Relaxed structures from a DFT study of these cases:
- perovskite SrTiO3 with 7 Zr for Ti in 8 formula units; one quasi-random cell, stress-free
- perovskite SrZrO3; stress-free

They can include metastable forms, forms that only their symmetry keeps from distorting, and reference structures, such as a clean host or a free molecule. Many lattices were held, and may come from another functional. Learned potentials proposed many of the starting structures, and made any amorphous part.

A crystal, started in the perovskite structure (Sr8TiZr7O24), relaxed in PBEsol with the lattice free:
{"group": "P-1", "cell": {"a": 8.12, "b": 8.133, "c": 8.14, "alpha": 90.38, "beta": 90.02, "gamma": 90.02}, "sites": [["O", "2i", 0.0307, 0.0407, 0.2507], ["O", "2i", 0.0326, 0.7505, 0.4578], ["O", "2i", 0.045, 0.5404, 0.7497], ["O", "2i", 0.0466, 0.2495, 0.9616], ["O", "2i", 0.2505, 0.5322, 0.0543], ["O", "2i", 0.2506, 0.4597, 0.4647], ["O", "2i", 0.2506, 0.9478, 0.98], ["O", "2i", 0.2583, 0.0222, 0.5319], ["O", "2i", 0.4535, 0.2494, 0.9723], ["O", "2i", 0.4544, 0.529, 0.7494], ["O", "2i", 0.4705, 0.7583, 0.4732], ["O", "2i", 0.4721, 0.0263, 0.2579], ["Sr", "2i", 0.2521, 0.2581, 0.2338], ["Sr", "2i", 0.2535, 0.2638, 0.7332], ["Sr", "2i", 0.2546, 0.7706, 0.246], ["Sr", "2i", 0.255, 0.7662, 0.7298], ["Ti", "1f", 0.5, 0, 0.5], ["Zr", "1a", 0, 0, 0], ["Zr", "1b", 0, 0, 0.5], ["Zr", "1c", 0, 0.5, 0], ["Zr", "1d", 0.5, 0, 0], ["Zr", "1e", 0.5, 0.5, 0], ["Zr", "1g", 0, 0.5, 0.5], ["Zr", "1h", 0.5, 0.5, 0.5]]}

A crystal, started in the perovskite structure (Sr8TiZr7O24), relaxed in r2SCAN+rVV10 with the lattice free:
{"group": "P-1", "cell": {"a": 8.144, "b": 8.152, "c": 8.159, "alpha": 89.76, "beta": 89.96, "gamma": 89.99}, "sites": [["O", "2i", 0.0258, 0.4753, 0.2582], ["O", "2i", 0.0275, 0.7415, 0.4747], ["O", "2i", 0.0448, 0.9728, 0.7493], ["O", "2i", 0.0455, 0.2506, 0.9741], ["O", "2i", 0.2415, 0.4787, 0.5291], ["O", "2i", 0.2493, 0.5505, 0.9812], ["O", "2i", 0.2493, 0.0368, 0.464], ["O", "2i", 0.2495, 0.9676, 0.0525], ["O", "2i", 0.4546, 0.2505, 0.9617], ["O", "2i", 0.4561, 0.9596, 0.7496], ["O", "2i", 0.4701, 0.7494, 0.4578], ["O", "2i", 0.4717, 0.4592, 0.2507], ["Sr", "2i", 0.2449, 0.7347, 0.7318], ["Sr", "2i", 0.2455, 0.7312, 0.2472], ["Sr", "2i", 0.2462, 0.2384, 0.7338], ["Sr", "2i", 0.2477, 0.2431, 0.2359], ["Ti", "1g", 0, 0.5, 0.5], ["Zr", "1a", 0, 0, 0], ["Zr", "1b", 0, 0, 0.5], ["Zr", "1c", 0, 0.5, 0], ["Zr", "1d", 0.5, 0, 0], ["Zr", "1e", 0.5, 0.5, 0], ["Zr", "1f", 0.5, 0, 0.5], ["Zr", "1h", 0.5, 0.5, 0.5]]}

A crystal, started in the perovskite structure (Sr8TiZr7O24), relaxed in LDA with the lattice free:
{"group": "P-1", "cell": {"a": 8.05, "b": 8.064, "c": 8.073, "alpha": 90.43, "beta": 90.04, "gamma": 90.0}, "sites": [["O", "2i", 0.032, 0.0422, 0.2507], ["O", "2i", 0.0342, 0.7505, 0.4564], ["O", "2i", 0.0468, 0.5416, 0.7497], ["O", "2i", 0.0483, 0.2495, 0.9604], ["O", "2i", 0.2505, 0.5326, 0.0568], ["O", "2i", 0.2506, 0.4575, 0.464], ["O", "2i", 0.2506, 0.9456, 0.9795], ["O", "2i", 0.2586, 0.023, 0.533], ["O", "2i", 0.4518, 0.2494, 0.9705], ["O", "2i", 0.4528, 0.5307, 0.7494], ["O", "2i", 0.4694, 0.7585, 0.4718], ["O", "2i", 0.471, 0.0278, 0.2581], ["Sr", "2i", 0.2523, 0.2587, 0.2324], ["Sr", "2i", 0.2534, 0.2652, 0.7319], ["Sr", "2i", 0.2548, 0.7721, 0.2454], ["Sr", "2i", 0.255, 0.7674, 0.7283], ["Ti", "1f", 0.5, 0, 0.5], ["Zr", "1a", 0, 0, 0], ["Zr", "1b", 0, 0, 0.5], ["Zr", "1c", 0, 0.5, 0], ["Zr", "1d", 0.5, 0, 0], ["Zr", "1e", 0.5, 0.5, 0], ["Zr", "1g", 0, 0.5, 0.5], ["Zr", "1h", 0.5, 0.5, 0.5]]}
